Relaxed structures from a DFT study of the midpoint of the slip by 1/6[11-2] on (111) in a random fcc Cu0.833Ga0.167 alloy

They can include metastable forms and reference structures, such as a clean host or a free molecule. Learned potentials proposed many of the starting structures, and made any amorphous part.

The alloy (Cu60Ga12), relaxed in r2SCAN with the slip held at 50% of its length:
72
Lattice="7.704 -4.4479 0 0 8.8958 0 0.642 0.3707 12.626" pbc="T T T"
Cu 5.145 -1.499 1.046
Ga 3.779 5.153 0.971
Cu 7.718 -1.454 1.073
Cu 1.34 0.741 1.074
Cu 3.879 0.723 1.068
Cu 6.409 0.738 1.073
Cu 2.586 2.941 1.093
Cu 7.702 2.95 1.066
Cu 5.135 2.951 1.079
Cu 1.246 5.197 1.082
Ga 6.502 5.188 1.076
Cu 2.569 7.428 1.055
Cu 6.39 -0.712 3.124
Cu 5.083 1.516 3.14
Cu 7.742 -2.95 3.17
Cu 3.836 -0.696 3.155
Cu 2.568 1.493 3.156
Cu 7.623 1.5 3.151
Cu 1.272 3.689 3.155
Cu 3.818 3.746 3.178
Cu 6.414 3.729 3.159
Ga 2.436 5.975 3.221
Cu 1.273 8.188 3.158
Ga 5.174 5.999 3.279
Ga 7.673 -0.096 5.203
Cu 2.553 0.01 5.25
Cu 3.8 2.226 5.244
Ga 6.345 2.301 5.247
Cu 6.424 -2.228 5.307
Cu 5.093 0.013 5.257
Cu 1.301 2.187 5.255
Cu 2.535 4.44 5.298
Cu 5.112 4.466 5.273
Cu 7.713 4.472 5.263
Cu 1.222 6.701 5.288
Cu 3.814 6.712 5.268
Cu 1.298 0.748 7.338
Cu 3.824 0.728 7.341
Cu 6.388 0.732 7.332
Cu 2.563 7.434 7.322
Cu 5.132 -1.472 7.354
Cu 7.725 -1.502 7.368
Cu 2.567 2.946 7.376
Cu 5.1 2.919 7.352
Cu 7.691 2.992 7.364
Ga 1.255 5.219 7.427
Ga 3.93 5.197 7.355
Cu 6.458 5.19 7.351
Cu 7.717 -2.99 9.42
Cu 3.837 -0.747 9.437
Cu 5.117 1.443 9.448
Cu 2.581 1.476 9.43
Ga 6.409 3.652 9.438
Cu 1.333 8.133 9.384
Ga 6.404 -0.763 9.462
Cu 7.715 1.476 9.476
Cu 1.289 3.697 9.479
Cu 3.857 3.682 9.462
Cu 2.6 5.938 9.452
Cu 5.141 5.918 9.471
Ga 0.723 0.278 11.519
Cu 7.121 -1.866 11.593
Cu 4.503 -1.842 11.58
Cu 3.272 0.373 11.594
Cu 5.805 0.351 11.619
Cu 7.061 2.543 11.627
Cu 4.55 2.577 11.612
Ga 2.032 2.666 11.606
Cu 0.657 4.832 11.628
Cu 3.224 4.846 11.557
Cu 5.815 4.807 11.585
Cu 1.942 7.016 11.587

The alloy (Cu60Ga12), relaxed in r2SCAN with the slip held at 50% of its length:
72
Lattice="7.7052 -4.4486 0 0 8.8972 0 -0.6421 0.3707 12.6304" pbc="T T T"
Cu 5.778 -3.308 1.244
Ga 4.438 -1.142 1.203
Cu 7.071 -1.092 1.18
Cu 0.64 1.12 1.194
Cu 3.195 1.127 1.187
Ga 5.805 1.175 1.193
Cu 1.925 3.313 1.243
Cu 7.089 3.346 1.159
Cu 0.657 5.557 1.174
Cu 1.91 7.792 1.159
Cu 4.476 3.339 1.261
Cu 3.193 5.542 1.261
Cu 4.492 -2.594 3.312
Ga 7.065 -2.514 3.298
Cu 3.215 -0.378 3.309
Cu 5.762 -0.333 3.311
Cu 1.943 1.839 3.304
Cu 7.055 1.842 3.294
Cu 4.476 1.865 3.305
Cu 0.648 4.094 3.274
Cu 3.198 4.065 3.304
Cu 5.803 4.072 3.273
Cu 1.918 6.277 3.289
Ga 0.694 8.456 3.279
Ga 4.528 4.769 5.344
Cu 7.118 -4.095 5.375
Cu 5.772 -1.843 5.405
Cu 1.948 0.368 5.406
Cu 4.488 0.401 5.354
Cu 7.031 0.379 5.392
Cu 0.638 2.589 5.405
Cu 3.202 2.572 5.399
Cu 5.79 2.566 5.375
Ga 1.836 4.822 5.407
Cu 0.63 7.048 5.412
Cu 3.202 7.036 5.373
Ga 4.456 -0.982 7.429
Ga 5.929 -3.387 7.51
Cu 7.066 -1.098 7.495
Cu 0.698 1.108 7.482
Cu 5.803 1.139 7.482
Cu 3.201 1.16 7.491
Cu 1.897 3.326 7.471
Cu 4.54 3.313 7.463
Cu 7.106 3.294 7.495
Cu 0.642 5.56 7.507
Cu 3.248 5.58 7.499
Cu 1.918 7.785 7.484
Ga 3.166 3.97 9.488
Cu 7.099 -2.585 9.609
Cu 3.173 -0.353 9.6
Cu 5.777 -0.336 9.588
Cu 1.9 1.809 9.588
Cu 4.502 1.831 9.584
Cu 7.059 1.852 9.56
Cu 0.611 4.068 9.578
Cu 5.789 4.064 9.601
Cu 1.904 6.29 9.582
Cu 0.644 8.512 9.568
Ga 4.488 -2.504 9.665
Cu 7.001 0.358 11.639
Cu 5.815 2.543 11.645
Cu 0.619 7.073 11.646
Cu 5.798 -1.865 11.694
Cu -0.567 0.366 11.669
Cu 1.915 0.394 11.662
Cu 4.458 0.373 11.684
Cu 0.629 2.596 11.705
Cu 3.191 2.627 11.67
Cu 3.16 7.037 11.71
Ga 4.633 4.754 11.81
Ga 1.788 4.855 11.758

The alloy (Cu60Ga12), relaxed in r2SCAN with the slip held at 50% of its length:
72
Lattice="7.7052 -4.4486 0 0 8.8972 0 0 -0.7414 12.6278" pbc="T T T"
Cu 2.561 -1.454 1.117
Ga 5.087 -1.543 1.134
Cu 7.685 -1.459 1.129
Cu 1.293 0.772 1.109
Cu 3.84 0.761 1.125
Ga 6.443 0.822 1.139
Cu 2.55 2.945 1.145
Cu 3.825 5.144 1.145
Cu 0.038 7.447 1.094
Cu 6.453 -3.712 1.165
Cu 5.126 2.953 1.175
Cu 1.273 5.194 1.166
Cu 3.859 -1.482 3.303
Cu 6.39 -1.449 3.305
Cu 2.573 0.738 3.273
Cu 7.692 0.711 3.304
Ga 0.002 0.83 3.29
Cu 5.121 0.775 3.282
Cu 1.279 2.984 3.264
Cu 3.835 2.954 3.267
Cu 6.463 2.973 3.253
Cu 2.583 5.148 3.283
Cu 5.133 5.189 3.274
Ga 1.34 7.321 3.273
Cu 5.13 -0.696 5.341
Ga 5.17 3.657 5.307
Cu 6.404 -2.952 5.391
Cu 2.591 -0.74 5.392
Cu 7.668 -0.741 5.386
Cu 1.278 1.471 5.387
Cu 3.839 1.464 5.377
Cu 6.436 1.455 5.365
Ga 2.479 3.701 5.39
Cu 1.279 5.927 5.402
Cu 3.848 5.929 5.36
Cu 0.059 8.134 5.357
Ga 5.102 -2.084 7.413
Cu 5.184 2.197 7.435
Cu 1.337 -0.006 7.471
Cu 6.45 0.029 7.475
Cu 3.842 0.052 7.475
Cu 0.003 2.235 7.479
Cu 2.532 2.211 7.454
Cu 1.283 4.448 7.494
Ga 6.566 4.395 7.479
Cu 3.892 4.462 7.472
Cu 0.047 6.632 7.483
Cu 2.561 6.675 7.473
Ga 3.813 2.852 9.459
Cu 3.816 -1.458 9.582
Cu 6.429 -1.446 9.583
Cu 0.029 0.746 9.587
Cu 2.538 0.693 9.574
Cu 5.148 0.718 9.569
Cu 7.701 0.746 9.561
Cu 1.253 2.956 9.565
Cu 6.425 2.951 9.578
Cu 2.547 5.178 9.556
Ga 5.129 5.287 9.632
Cu 1.284 7.396 9.569
Cu 7.661 -0.736 11.643
Cu 6.438 1.455 11.645
Cu 1.282 5.955 11.644
Cu 6.444 -2.969 11.674
Cu 2.558 -0.723 11.66
Cu 5.111 -0.738 11.666
Cu 1.261 1.475 11.675
Cu 3.834 1.482 11.655
Ga 2.454 3.718 11.716
Cu 3.807 5.943 11.674
Cu 0.054 8.152 11.657
Ga 5.24 3.649 11.774

The alloy (Cu60Ga12), relaxed in r2SCAN with the slip held at 50% of its length:
72
Lattice="7.7052 -4.4486 0 0 8.8972 0 0.6421 0.3707 12.6269" pbc="T T T"
Ga 5.075 -1.519 1.112
Cu 7.701 -1.461 1.098
Cu 1.301 0.752 1.106
Cu 3.835 0.761 1.112
Ga 6.447 0.809 1.121
Cu 2.552 2.951 1.144
Cu 7.724 2.985 1.094
Cu 1.278 5.2 1.146
Cu 3.834 5.158 1.13
Cu 6.459 5.199 1.147
Cu 2.55 7.427 1.096
Cu 5.123 2.956 1.154
Ga 7.735 -2.887 3.21
Cu 3.86 -0.734 3.233
Cu 6.404 -0.717 3.223
Cu 2.594 1.48 3.221
Cu 5.113 1.493 3.218
Cu 7.686 1.465 3.228
Cu 1.29 3.729 3.218
Cu 3.841 3.699 3.204
Cu 6.419 3.692 3.187
Cu 2.577 5.914 3.2
Cu 5.141 5.928 3.196
Ga 1.315 8.076 3.202
Cu 4.493 -1.868 5.338
Cu 0.715 0.357 5.336
Cu 5.775 0.407 5.322
Ga 5.789 4.772 5.32
Cu 7.07 -1.844 5.37
Cu 3.247 0.371 5.382
Cu 1.922 2.576 5.365
Cu 4.476 2.578 5.361
Cu 7.07 2.58 5.357
Cu 0.592 4.823 5.375
Ga 3.097 4.81 5.362
Cu 1.934 7.046 5.386
Ga 5.747 -0.979 7.383
Cu 3.176 3.323 7.433
Cu 5.822 3.31 7.43
Ga 7.212 -3.392 7.457
Cu 3.205 -1.106 7.456
Cu 1.984 1.104 7.461
Cu 7.088 1.142 7.461
Cu 4.49 1.164 7.464
Cu 0.651 3.346 7.46
Cu 1.92 5.563 7.478
Cu 4.517 5.577 7.46
Cu 0.692 7.746 7.468
Ga 4.451 3.965 9.444
Cu 1.897 4.064 9.545
Cu 0.635 6.306 9.543
Cu 3.184 6.29 9.542
Ga 5.77 -2.501 9.607
Cu 1.928 -0.389 9.557
Cu 4.462 -0.349 9.557
Cu 7.072 -0.333 9.56
Cu 3.179 1.805 9.558
Cu 5.791 1.834 9.558
Cu 0.671 1.858 9.57
Cu 7.072 4.067 9.562
Cu 7.082 -1.852 11.649
Cu 3.205 0.384 11.642
Cu 5.752 0.379 11.642
Cu 4.469 2.596 11.642
Cu 7.08 2.566 11.632
Cu 0.603 4.823 11.623
Cu 1.917 7.067 11.626
Cu 4.449 -1.843 11.654
Cu 0.696 0.367 11.654
Cu 1.905 2.582 11.666
Ga 3.099 4.829 11.703
Ga 5.886 4.765 11.752

The alloy (Cu60Ga12), relaxed in r2SCAN with the slip held at 50% of its length:
72
Lattice="7.7052 -4.4486 0 0 8.8972 0 -0.6421 0.3707 12.6322" pbc="T T T"
Cu 6.448 -3.691 1.123
Cu 2.553 -1.472 1.085
Ga 5.078 -1.519 1.084
Cu 1.294 0.748 1.101
Cu 3.84 0.763 1.087
Ga 6.449 0.815 1.1
Cu 2.556 2.946 1.114
Cu -0.002 2.981 1.081
Cu 5.13 2.958 1.14
Cu 1.274 5.199 1.129
Cu 3.826 5.157 1.11
Cu 0.026 7.434 1.074
Cu 5.12 -2.956 3.178
Cu 3.856 -0.734 3.212
Cu 6.404 -0.711 3.191
Cu 2.591 1.473 3.196
Cu 5.127 1.499 3.203
Ga 0 1.554 3.212
Cu 1.287 3.713 3.187
Cu 3.836 3.693 3.172
Cu 6.452 3.704 3.158
Cu -0.011 5.923 3.226
Cu 2.566 5.899 3.188
Ga 1.336 8.083 3.208
Cu 5.147 0.02 5.234
Ga 5.187 4.391 5.192
Cu 6.409 -2.218 5.282
Cu 0.059 -0.02 5.302
Cu 2.588 0.012 5.324
Cu 1.285 2.218 5.308
Cu 3.845 2.208 5.28
Cu 6.427 2.208 5.294
Cu -0.049 4.451 5.301
Ga 2.473 4.454 5.312
Cu 1.266 6.674 5.338
Cu 3.84 6.662 5.262
Ga 5.917 -3.394 7.446
Cu 7.068 -1.12 7.445
Ga 4.438 -0.979 7.351
Cu 0.697 1.109 7.45
Cu 5.811 1.113 7.43
Cu 1.895 3.338 7.431
Cu 4.574 3.321 7.392
Cu 1.908 -1.093 7.454
Cu 3.195 1.185 7.457
Cu 7.136 3.274 7.459
Cu 0.64 5.542 7.461
Cu 3.225 5.604 7.465
Ga 3.181 3.962 9.42
Cu 3.169 -0.344 9.548
Cu 5.783 -0.337 9.539
Cu 4.511 1.835 9.529
Cu 7.055 1.85 9.532
Cu 0.609 4.064 9.533
Cu 5.796 4.062 9.548
Cu 1.893 6.291 9.533
Cu 7.095 -2.593 9.555
Ga 4.488 -2.496 9.591
Cu 1.896 1.812 9.554
Cu 0.638 8.514 9.553
Cu 5.8 -1.852 11.63
Cu -0.591 0.369 11.646
Cu 1.917 0.386 11.638
Cu 4.468 0.38 11.62
Cu 7.021 0.373 11.607
Cu 3.194 2.599 11.622
Cu 5.795 2.566 11.615
Cu 0.634 7.068 11.617
Cu 3.166 7.052 11.638
Cu 0.623 2.579 11.654
Ga 1.813 4.83 11.682
Ga 4.6 4.763 11.734

The alloy (Cu60Ga12), relaxed in r2SCAN with the slip held at 50% of its length:
72
Lattice="7.7052 -4.4486 0 0 8.8972 0 0 -0.7414 12.6331" pbc="T T T"
Cu 6.449 -3.697 1.107
Cu 2.551 -1.47 1.069
Ga 5.076 -1.524 1.078
Cu 7.696 -1.462 1.07
Cu 1.287 0.755 1.08
Cu 3.838 0.766 1.086
Ga 6.447 0.813 1.084
Cu 2.554 2.945 1.091
Cu 5.137 2.957 1.119
Cu 1.282 5.2 1.096
Cu 3.831 5.154 1.091
Cu 0.027 7.433 1.051
Cu 3.841 3.689 3.148
Cu 6.446 3.703 3.147
Cu 5.13 -2.964 3.172
Ga 7.7 -2.885 3.196
Ga 1.337 -0.814 3.177
Cu 3.861 -0.739 3.209
Cu 6.395 -0.704 3.2
Cu 2.581 1.473 3.182
Cu 5.123 1.496 3.201
Cu 7.698 1.473 3.189
Cu 1.288 3.716 3.159
Cu 2.575 5.901 3.159
Ga 5.169 4.389 5.197
Cu 3.854 -2.222 5.262
Cu 6.397 -2.211 5.297
Cu 0.058 -0.024 5.259
Cu 2.589 0.003 5.304
Cu 5.13 0.03 5.267
Cu 7.668 0.007 5.277
Cu 1.27 2.215 5.292
Cu 3.834 2.206 5.268
Cu 6.445 2.196 5.259
Ga 2.477 4.448 5.269
Cu 1.29 6.675 5.295
Cu 5.181 2.941 7.315
Cu 2.529 2.985 7.333
Cu 3.899 5.189 7.349
Ga 6.565 -3.769 7.371
Cu 2.576 -1.492 7.386
Cu 7.695 -1.465 7.38
Ga 5.107 -1.35 7.384
Cu 1.329 0.735 7.38
Cu 3.829 0.803 7.374
Cu 6.448 0.778 7.368
Cu 1.29 5.186 7.375
Cu 0.056 7.361 7.381
Ga 3.817 2.827 9.389
Cu 2.53 0.675 9.548
Cu 5.143 0.704 9.522
Cu 6.414 2.947 9.519
Cu 1.27 2.961 9.509
Cu 0.01 5.209 9.503
Cu 2.561 5.185 9.49
Cu 1.272 7.407 9.534
Cu 3.813 -1.471 9.556
Cu 6.439 -1.425 9.559
Cu 0.013 0.755 9.552
Ga 5.125 5.292 9.56
Cu 6.433 -2.958 11.624
Cu 2.555 -0.729 11.635
Cu 5.108 -0.731 11.626
Cu 7.674 -0.734 11.597
Cu 1.259 1.468 11.638
Cu 3.835 1.481 11.611
Cu 6.439 1.452 11.592
Ga 2.461 3.716 11.648
Cu 3.808 5.936 11.628
Cu 1.282 5.955 11.592
Cu 0.046 8.152 11.622
Ga 5.244 3.656 11.708

The alloy (Cu60Ga12), relaxed in r2SCAN with the slip held at 50% of its length:
72
Lattice="7.7052 -4.4486 0 0 8.8972 0 0.6421 0.3707 12.6313" pbc="T T T"
Cu 7.703 -1.459 1.042
Cu 7.729 2.989 1.038
Ga 5.078 -1.525 1.058
Cu 1.3 0.749 1.069
Cu 3.842 0.767 1.068
Ga 6.443 0.818 1.057
Cu 2.549 2.937 1.089
Cu 5.133 2.967 1.104
Cu 1.265 5.201 1.101
Cu 3.829 5.152 1.079
Cu 6.453 5.202 1.086
Cu 2.556 7.42 1.052
Cu 3.838 3.689 3.143
Cu 6.44 3.707 3.137
Ga 7.706 -2.885 3.165
Cu 3.865 -0.743 3.183
Cu 6.404 -0.699 3.164
Cu 2.586 1.471 3.174
Cu 5.119 1.503 3.175
Cu 7.69 1.476 3.181
Cu 1.287 3.715 3.157
Cu 2.571 5.897 3.15
Cu 5.129 5.931 3.155
Ga 1.34 8.078 3.16
Cu 5.133 0.038 5.219
Cu 6.431 2.202 5.248
Ga 5.167 4.401 5.198
Cu 7.766 4.428 5.235
Cu 3.844 6.666 5.242
Cu 6.408 -2.214 5.254
Cu 2.595 -0.005 5.281
Cu 7.669 0.007 5.268
Cu 1.278 2.214 5.279
Cu 3.837 2.208 5.266
Ga 2.481 4.446 5.276
Cu 1.276 6.669 5.286
Ga 5.108 -1.339 7.284
Cu 5.17 2.948 7.326
Cu 2.533 2.952 7.347
Cu 7.698 -1.473 7.354
Cu 1.345 0.726 7.352
Cu 3.844 0.792 7.363
Cu 6.444 0.781 7.353
Cu 7.748 2.927 7.364
Ga 6.579 5.139 7.351
Cu 1.286 5.187 7.383
Cu 3.891 5.201 7.366
Cu 2.563 7.406 7.364
Cu 7.705 1.499 9.429
Ga 3.777 3.588 9.376
Cu 1.227 3.685 9.44
Cu 6.399 3.709 9.45
Cu 7.753 -2.965 9.467
Cu 3.832 -0.726 9.461
Cu 6.438 -0.676 9.464
Cu 2.535 1.417 9.462
Cu 5.149 1.482 9.461
Cu 2.561 5.897 9.463
Ga 5.16 6.031 9.487
Cu 1.281 8.126 9.451
Cu 4.459 -1.862 11.61
Cu 7.079 -1.837 11.589
Cu 0.715 0.366 11.605
Cu 3.221 0.381 11.612
Cu 5.742 0.379 11.605
Cu 8.284 0.378 11.56
Cu 1.89 2.564 11.605
Cu 4.471 2.616 11.599
Cu 7.072 2.582 11.569
Cu 1.924 7.056 11.587
Ga 3.078 4.808 11.686
Ga 5.913 4.783 11.685
